Relaxed structures from a DFT study of O on Se's site in free-standing monolayer GaSe

They can include metastable forms and reference structures, such as a clean host or a free molecule. Learned potentials proposed many of the starting structures, and made any amorphous part.

A slab (Ga72OSe71, charge -1, net moment 1 μB), relaxed in HSE06:
144
Lattice="22.6561 0 0 -11.328 19.6207 0 0 0 21" pbc="T T F"
Se -0.008 2.175 8.013
Se 3.777 2.164 8.144
Se 18.864 2.164 8.145
Se -1.891 5.458 8.145
Se 1.875 5.458 8.144
Se -9.434 18.523 8.144
Se 9.419 18.523 8.144
Se 7.542 2.178 8.218
Se 11.321 2.177 8.226
Se 15.099 2.178 8.218
Se 5.657 5.446 8.199
Se 9.432 5.445 8.227
Se 13.209 5.445 8.228
Se 16.983 5.446 8.199
Se -3.784 8.711 8.218
Se -0.008 8.73 8.182
Se 3.769 8.711 8.218
Se 7.544 8.715 8.227
Se 11.321 8.715 8.232
Se 15.097 8.715 8.228
Se -5.674 11.984 8.226
Se -1.898 11.989 8.212
Se 1.883 11.989 8.212
Se 5.658 11.984 8.226
Se 9.433 11.986 8.227
Se 13.208 11.986 8.228
Se -7.563 15.257 8.218
Se -3.781 15.251 8.212
Se -0.008 15.255 8.216
Se 3.766 15.251 8.212
Se 7.548 15.257 8.218
Se 11.32 15.254 8.199
Se -5.659 18.518 8.182
Se -1.891 18.526 8.212
Se 1.876 18.526 8.212
Se 5.643 18.518 8.182
Ga -0.008 0.04 9.264
Ga -1.856 3.242 9.265
Ga 1.841 3.243 9.264
Ga 5.624 3.258 9.346
Ga 17.017 3.259 9.347
Ga -0.008 6.535 9.311
Ga 3.746 6.51 9.346
Ga 18.894 6.51 9.347
Ga 9.443 16.377 9.346
Ga 13.198 16.377 9.346
Ga -7.56 19.616 9.31
Ga 7.545 19.616 9.311
Ga 9.426 3.262 9.379
Ga 13.215 3.262 9.379
Ga 7.533 6.529 9.37
Ga 11.32 6.532 9.381
Ga 15.108 6.529 9.371
Ga -1.89 9.803 9.357
Ga 1.874 9.803 9.356
Ga 5.65 9.801 9.379
Ga 9.43 9.807 9.381
Ga 13.211 9.807 9.381
Ga 16.991 9.801 9.38
Ga -3.783 13.076 9.37
Ga -0.008 13.074 9.366
Ga 3.768 13.076 9.37
Ga 7.545 13.083 9.379
Ga 11.32 13.088 9.37
Ga 15.096 13.083 9.379
Ga -1.897 16.347 9.366
Ga 1.882 16.347 9.366
Ga -5.671 16.352 9.356
Ga 5.655 16.352 9.356
Ga -3.789 19.612 9.356
Ga -0.008 19.615 9.37
Ga 3.774 19.612 9.356
Ga -0.008 0.284 11.727
Ga -1.645 3.12 11.728
Ga 1.63 3.12 11.727
Ga 3.749 0.006 11.769
Ga 18.893 0.007 11.77
Ga 5.573 3.249 11.804
Ga 17.069 3.249 11.805
Ga 9.413 3.254 11.837
Ga 13.228 3.255 11.837
Ga -3.728 6.47 11.805
Ga -0.008 6.512 11.77
Ga 3.712 6.47 11.804
Ga 7.522 6.523 11.827
Ga 11.32 6.53 11.838
Ga 15.118 6.523 11.828
Ga -5.653 9.794 11.837
Ga -1.889 9.79 11.813
Ga 1.874 9.79 11.813
Ga 5.638 9.794 11.836
Ga 9.428 9.808 11.838
Ga 13.213 9.808 11.838
Ga -7.56 13.097 11.837
Ga -3.784 13.075 11.827
Ga -0.008 13.07 11.824
Ga 3.769 13.075 11.826
Ga 7.545 13.097 11.836
Ga 11.32 13.101 11.827
Ga -1.9 16.348 11.824
Ga 1.885 16.348 11.824
Ga -9.476 16.426 11.804
Ga -5.681 16.358 11.813
Ga 5.666 16.359 11.813
Ga 9.461 16.427 11.804
Ga -3.8 19.618 11.813
Ga -0.008 19.617 11.826
Ga 3.785 19.618 11.813
O -0.007 2.174 12.224
Se 3.635 2.175 12.902
Se 19.006 2.175 12.903
Se -1.829 5.329 12.903
Se 1.814 5.329 12.902
Se -9.515 18.641 12.902
Se 9.5 18.641 12.903
Se 7.496 2.174 12.958
Se 11.32 2.173 12.981
Se 15.144 2.174 12.958
Se 5.623 5.426 12.961
Se 9.421 5.441 12.98
Se 13.22 5.441 12.981
Se 17.018 5.426 12.962
Se -3.759 8.674 12.958
Se -0.008 8.685 12.954
Se 3.744 8.674 12.957
Se 7.535 8.707 12.98
Se 11.32 8.715 12.987
Se 15.106 8.707 12.981
Se -5.67 11.987 12.981
Se -1.895 11.975 12.971
Se 1.88 11.975 12.97
Se 5.654 11.986 12.981
Se 9.435 11.997 12.98
Se 13.206 11.998 12.981
Se -7.583 15.297 12.958
Se -3.792 15.261 12.97
Se -0.008 15.256 12.97
Se 3.777 15.261 12.97
Se 7.568 15.297 12.957
Se 11.32 15.294 12.961
Se -5.698 18.541 12.953
Se -1.905 18.531 12.97
Se 1.89 18.531 12.97
Se 5.683 18.541 12.954

A slab (Ga72OSe71), relaxed in rev-vdW-DF2:
144
Lattice="22.7553 0 0 -11.3777 19.7067 0 0 0 21" pbc="T T F"
Se 0 2.189 7.959
Se 3.802 2.186 8.142
Se 18.954 2.186 8.142
Se -1.897 5.484 8.141
Se 1.898 5.484 8.142
Se -9.474 18.606 8.143
Se 9.474 18.605 8.141
Se 7.584 2.193 8.208
Se 11.378 2.194 8.221
Se 15.172 2.193 8.207
Se 5.693 5.477 8.195
Se 9.483 5.475 8.224
Se 13.273 5.475 8.223
Se 17.062 5.477 8.196
Se -3.794 8.756 8.209
Se 0 8.775 8.169
Se 3.794 8.756 8.208
Se 7.587 8.759 8.224
Se 11.378 8.759 8.231
Se 15.169 8.759 8.224
Se -5.692 12.041 8.222
Se -1.899 12.046 8.204
Se 1.898 12.046 8.204
Se 5.692 12.041 8.221
Se 9.482 12.042 8.224
Se 13.274 12.042 8.225
Se -7.588 15.327 8.21
Se -3.792 15.324 8.205
Se 0 15.327 8.208
Se 3.791 15.324 8.203
Se 7.588 15.327 8.209
Se 11.378 15.322 8.197
Se -5.675 18.604 8.169
Se -1.893 18.612 8.204
Se 1.892 18.612 8.203
Se 5.675 18.604 8.168
Ga -0.001 0.061 9.243
Ga -1.843 3.255 9.241
Ga 1.844 3.255 9.243
Ga 0 6.576 9.327
Ga -7.579 19.703 9.328
Ga 7.579 19.703 9.326
Ga 11.378 -0.002 9.389
Ga 5.669 3.282 9.363
Ga 9.476 3.283 9.398
Ga 13.279 3.283 9.397
Ga 17.087 3.281 9.363
Ga -3.779 6.552 9.364
Ga 3.781 6.553 9.363
Ga 7.58 6.566 9.395
Ga 11.378 6.567 9.406
Ga 15.176 6.566 9.395
Ga -5.685 9.85 9.399
Ga 5.684 9.85 9.398
Ga -1.89 9.853 9.374
Ga 1.891 9.852 9.374
Ga 9.48 9.854 9.406
Ga 13.276 9.854 9.407
Ga -7.586 13.143 9.399
Ga -3.791 13.139 9.39
Ga 0 13.137 9.384
Ga 3.791 13.139 9.389
Ga 7.586 13.143 9.398
Ga 11.378 13.144 9.396
Ga -9.489 16.441 9.365
Ga -5.687 16.428 9.375
Ga -1.897 16.423 9.384
Ga 1.897 16.423 9.384
Ga 5.687 16.428 9.374
Ga 9.489 16.441 9.364
Ga -3.797 19.702 9.374
Ga 3.796 19.702 9.373
Ga -0.001 0.271 11.705
Ga -1.661 3.149 11.703
Ga 1.659 3.149 11.704
Ga 3.785 0.006 11.784
Ga 7.569 -0.001 11.832
Ga 11.378 0 11.846
Ga 15.186 -0.001 11.831
Ga 18.971 0.004 11.782
Ga 5.608 3.28 11.822
Ga 17.147 3.279 11.821
Ga -3.747 6.502 11.822
Ga 3.748 6.501 11.822
Ga 0 6.559 11.784
Ga -1.888 9.841 11.833
Ga 1.888 9.84 11.832
Ga -3.793 13.138 11.848
Ga 0 13.133 11.843
Ga 3.792 13.138 11.847
Ga -5.696 16.437 11.833
Ga -1.901 16.425 11.843
Ga 1.901 16.425 11.843
Ga 5.696 16.437 11.832
Ga -9.517 16.494 11.823
Ga 9.517 16.494 11.822
Ga 9.459 3.281 11.856
Ga 13.296 3.281 11.856
Ga 7.569 6.559 11.853
Ga 11.378 6.564 11.864
Ga 15.187 6.559 11.854
Ga -5.675 9.836 11.857
Ga 5.674 9.836 11.857
Ga 9.477 9.856 11.865
Ga 13.278 9.855 11.865
Ga -7.593 13.158 11.858
Ga 7.593 13.158 11.857
Ga 11.378 13.157 11.855
O -0.001 2.189 12.206
Se 3.641 2.188 12.935
Se 19.115 2.187 12.933
Se -1.817 5.343 12.935
Se 1.819 5.344 12.935
Se -9.555 18.745 12.936
Se 9.555 18.744 12.935
Se 7.526 2.189 13.005
Se 11.378 2.189 13.025
Se 15.229 2.189 13.004
Se 5.657 5.456 13.016
Se 9.47 5.47 13.036
Se 13.286 5.47 13.036
Se 17.099 5.455 13.016
Se -3.763 8.707 13.005
Se 0 8.728 13.004
Se 3.763 8.707 13.005
Se 7.575 8.75 13.036
Se 11.378 8.758 13.041
Se 15.18 8.75 13.037
Se -5.688 12.043 13.027
Se -1.896 12.031 13.019
Se 1.896 12.031 13.018
Se 5.688 12.043 13.026
Se 9.483 12.055 13.037
Se 13.272 12.055 13.037
Se -3.803 15.334 13.019
Se 0 15.328 13.019
Se 3.803 15.334 13.018
Se -7.614 15.379 13.006
Se 7.614 15.379 13.005
Se 11.377 15.364 13.017
Se -5.715 18.628 13.005
Se -1.907 18.618 13.018
Se 1.907 18.618 13.018
Se 5.715 18.628 13.003

A slab (Ga72OSe71, charge -1, net moment 1 μB), relaxed in rev-vdW-DF2:
144
Lattice="22.7553 0 0 -11.3777 19.7067 0 0 0 21" pbc="T T F"
Se 0 2.19 7.967
Se 3.804 2.183 8.134
Se 18.952 2.182 8.135
Se -1.896 5.487 8.135
Se 1.896 5.487 8.135
Se -9.47 18.606 8.138
Se 9.47 18.605 8.135
Se 7.584 2.192 8.202
Se 11.378 2.193 8.213
Se 15.172 2.192 8.202
Se 5.693 5.476 8.189
Se 9.482 5.475 8.216
Se 13.274 5.475 8.217
Se 17.064 5.476 8.19
Se -3.794 8.756 8.202
Se 0 8.775 8.164
Se 3.794 8.757 8.201
Se 7.586 8.758 8.216
Se 11.378 8.759 8.222
Se 15.17 8.758 8.217
Se -5.692 12.042 8.215
Se -1.899 12.047 8.197
Se 1.899 12.047 8.196
Se 5.692 12.042 8.213
Se 9.483 12.042 8.217
Se 13.274 12.042 8.217
Se -7.588 15.327 8.202
Se -3.791 15.324 8.197
Se 0 15.328 8.2
Se 3.791 15.323 8.196
Se 7.588 15.327 8.202
Se 11.378 15.324 8.191
Se -5.676 18.604 8.165
Se -1.892 18.612 8.197
Se 1.892 18.612 8.197
Se 5.675 18.604 8.164
Ga 3.796 -0.001 9.321
Ga -0.002 0.059 9.253
Ga -1.845 3.256 9.252
Ga 1.848 3.256 9.253
Ga 0 6.574 9.32
Ga 7.581 19.704 9.319
Ga 11.378 -0.001 9.381
Ga 5.665 3.279 9.359
Ga 9.476 3.282 9.392
Ga 13.28 3.282 9.392
Ga 17.091 3.279 9.359
Ga -3.776 6.551 9.359
Ga 3.777 6.552 9.358
Ga 7.578 6.565 9.386
Ga 11.378 6.567 9.397
Ga 15.178 6.564 9.387
Ga -5.683 9.849 9.392
Ga 5.684 9.85 9.391
Ga -1.891 9.852 9.366
Ga 1.891 9.852 9.366
Ga 9.48 9.854 9.397
Ga 13.276 9.854 9.398
Ga -7.586 13.145 9.393
Ga -3.791 13.139 9.382
Ga 0 13.137 9.376
Ga 3.792 13.138 9.38
Ga 7.586 13.144 9.391
Ga 11.378 13.146 9.387
Ga -9.488 16.445 9.36
Ga -5.688 16.428 9.367
Ga -1.897 16.423 9.377
Ga 1.897 16.423 9.376
Ga 5.687 16.428 9.366
Ga 9.489 16.445 9.359
Ga -3.797 19.703 9.367
Ga 3.796 19.703 9.366
Ga -0.003 0.278 11.721
Ga -1.657 3.145 11.719
Ga 1.652 3.144 11.72
Ga 3.781 0.009 11.779
Ga 7.57 0 11.826
Ga 11.378 0 11.84
Ga 15.185 0 11.826
Ga 18.974 0.005 11.778
Ga 5.608 3.273 11.82
Ga 17.148 3.273 11.82
Ga -3.742 6.505 11.821
Ga 3.743 6.505 11.819
Ga 0 6.555 11.779
Ga 7.567 6.558 11.846
Ga 15.189 6.558 11.847
Ga -1.888 9.84 11.826
Ga 1.889 9.84 11.826
Ga -3.792 13.138 11.84
Ga 0 13.133 11.837
Ga 3.793 13.137 11.839
Ga 11.378 13.159 11.847
Ga -5.697 16.435 11.827
Ga -1.9 16.425 11.837
Ga 1.9 16.425 11.837
Ga 5.697 16.435 11.826
Ga -9.511 16.497 11.821
Ga 9.512 16.496 11.82
Ga 9.461 3.277 11.852
Ga 13.295 3.277 11.852
Ga 11.378 6.564 11.857
Ga -5.672 9.839 11.853
Ga 5.672 9.839 11.851
Ga 9.478 9.855 11.857
Ga 13.278 9.855 11.858
Ga -7.589 13.16 11.853
Ga 7.589 13.159 11.852
O -0.003 2.19 12.231
Se 3.648 2.187 12.936
Se 19.107 2.185 12.935
Se -1.82 5.351 12.935
Se 1.822 5.352 12.934
Se -9.551 18.74 12.934
Se 9.549 18.737 12.936
Se 7.531 2.188 12.999
Se 11.378 2.186 13.021
Se 15.224 2.187 12.999
Se 5.657 5.456 13.005
Se 9.47 5.47 13.026
Se 13.286 5.47 13.027
Se 17.099 5.455 13.006
Se -3.763 8.713 13
Se 0 8.729 12.995
Se 3.764 8.713 12.999
Se 7.575 8.751 13.026
Se 11.378 8.758 13.033
Se 15.18 8.75 13.027
Se -5.686 12.045 13.021
Se -1.896 12.033 13.01
Se 1.897 12.032 13.01
Se 5.686 12.044 13.02
Se 9.483 12.055 13.026
Se 13.272 12.055 13.027
Se -3.801 15.333 13.011
Se 0 15.328 13.011
Se 3.802 15.332 13.01
Se -7.61 15.375 13.002
Se 7.61 15.375 12.999
Se 11.378 15.364 13.007
Se -5.715 18.627 12.996
Se -1.905 18.617 13.011
Se 1.905 18.617 13.01
Se 5.714 18.627 12.995

A slab (Ga72OSe71, charge -2), relaxed in rev-vdW-DF2:
144
Lattice="22.7553 0 0 -11.3777 19.7067 0 0 0 21" pbc="T T F"
Se 18.879 2.144 7.96
Se -1.898 5.579 8.002
Se -0.083 2.183 8.108
Se 15.149 2.193 8.135
Se 13.24 5.471 8.137
Se 17.05 5.482 8.097
Se -3.81 8.812 8.1
Se 15.146 8.768 8.116
Se 13.257 12.047 8.145
Se -5.698 12.074 8.118
Se -1.889 12.068 8.142
Se -7.584 15.346 8.148
Se 5.699 18.599 8.148
Se 7.551 2.184 8.205
Se 11.359 2.188 8.168
Se 1.844 5.416 8.23
Se 5.638 5.434 8.235
Se 9.437 5.46 8.191
Se 3.768 8.709 8.224
Se 7.55 8.731 8.199
Se 11.344 8.75 8.16
Se 0.002 8.77 8.164
Se 1.907 12.043 8.172
Se 5.679 12.018 8.198
Se 9.462 12.029 8.176
Se -3.787 15.347 8.155
Se 0.014 15.336 8.163
Se 3.806 15.323 8.172
Se 7.595 15.318 8.182
Se 11.374 15.328 8.169
Se -9.48 18.633 8.212
Se -5.699 18.63 8.201
Se -1.896 18.619 8.177
Se 1.902 18.611 8.155
Se 9.522 18.61 8.182
Se 3.737 2.187 8.285
Ga 20.712 3.353 9.222
Ga -3.777 6.588 9.238
Ga 11.384 -0.001 9.343
Ga 15.188 0.005 9.316
Ga 18.989 0.041 9.284
Ga 13.268 3.28 9.325
Ga 17.107 3.265 9.257
Ga 11.348 6.554 9.336
Ga 15.161 6.566 9.284
Ga -5.705 9.877 9.284
Ga -1.902 9.865 9.306
Ga 13.255 9.852 9.312
Ga 0.008 13.143 9.336
Ga 11.366 13.144 9.337
Ga -7.593 13.158 9.31
Ga -3.796 13.152 9.312
Ga -9.48 16.444 9.349
Ga -5.691 16.439 9.346
Ga -1.889 16.429 9.341
Ga 1.911 16.429 9.34
Ga 5.703 16.431 9.346
Ga 7.576 -0.001 9.381
Ga 0.003 0.079 9.418
Ga 9.453 3.262 9.366
Ga 3.713 6.496 9.416
Ga 7.527 6.535 9.385
Ga -0.042 6.554 9.353
Ga 1.881 9.849 9.362
Ga 5.654 9.821 9.384
Ga 9.45 9.837 9.353
Ga 3.792 13.139 9.359
Ga 7.575 13.133 9.361
Ga 9.491 16.443 9.362
Ga 3.779 0.002 9.458
Ga 1.763 3.214 9.536
Ga 5.645 3.245 9.462
Ga 17.219 3.28 11.722
Ga -1.663 3.494 11.666
Ga -3.81 6.628 11.698
Ga 15.164 6.563 11.739
Ga -5.707 9.884 11.739
Ga 11.412 0.001 11.801
Ga 15.226 0.019 11.773
Ga 19.073 0.078 11.75
Ga 9.482 3.254 11.823
Ga 13.322 3.281 11.781
Ga 7.517 6.525 11.843
Ga -0.045 6.594 11.832
Ga 11.353 6.551 11.793
Ga 5.642 9.808 11.842
Ga 9.45 9.835 11.811
Ga 13.26 9.846 11.77
Ga -1.91 9.876 11.764
Ga 1.886 9.854 11.819
Ga -7.579 13.139 11.766
Ga -3.791 13.148 11.77
Ga 0.014 13.145 11.794
Ga 7.581 13.142 11.82
Ga 11.368 13.138 11.794
Ga 3.802 13.152 11.817
Ga -9.44 16.402 11.803
Ga -5.673 16.431 11.805
Ga -1.874 16.425 11.798
Ga 1.928 16.437 11.799
Ga 5.731 16.458 11.803
Ga 9.523 16.474 11.82
Ga -3.781 19.699 11.842
Ga 0.188 0.095 11.902
Ga 3.797 0.059 11.924
Ga 0.847 3.147 11.863
Ga 5.6 3.182 11.923
Ga 3.661 6.419 11.878
O 0.618 1.6 12.835
Se 15.264 2.218 12.915
Se 19.169 2.275 12.88
Se 13.28 5.478 12.947
Se 17.074 5.486 12.877
Se -3.834 8.808 12.912
Se 15.167 8.756 12.921
Se -5.692 12.049 12.942
Se 13.278 12.032 12.946
Se 5.766 18.67 12.932
Se 3.743 2.183 13.04
Se 7.631 2.166 13.028
Se 11.431 2.19 12.973
Se 1.723 5.358 13.015
Se 5.643 5.435 13.035
Se 9.469 5.46 12.986
Se -2.009 5.613 12.969
Se 3.739 8.699 12.997
Se 7.565 8.737 13.003
Se 11.37 8.749 12.963
Se -0.034 8.813 12.977
Se 5.681 12.031 12.993
Se 9.478 12.03 12.981
Se -1.899 12.062 12.952
Se 1.903 12.061 12.987
Se -7.551 15.283 12.972
Se -3.768 15.317 12.965
Se 0.029 15.335 12.97
Se 7.61 15.343 12.981
Se 11.394 15.309 12.976
Se 3.826 15.354 12.979
Se -9.409 18.49 13.039
Se -5.643 18.575 13.016
Se -1.849 18.602 12.984
Se 1.949 18.629 12.965
Se 9.54 18.666 12.965
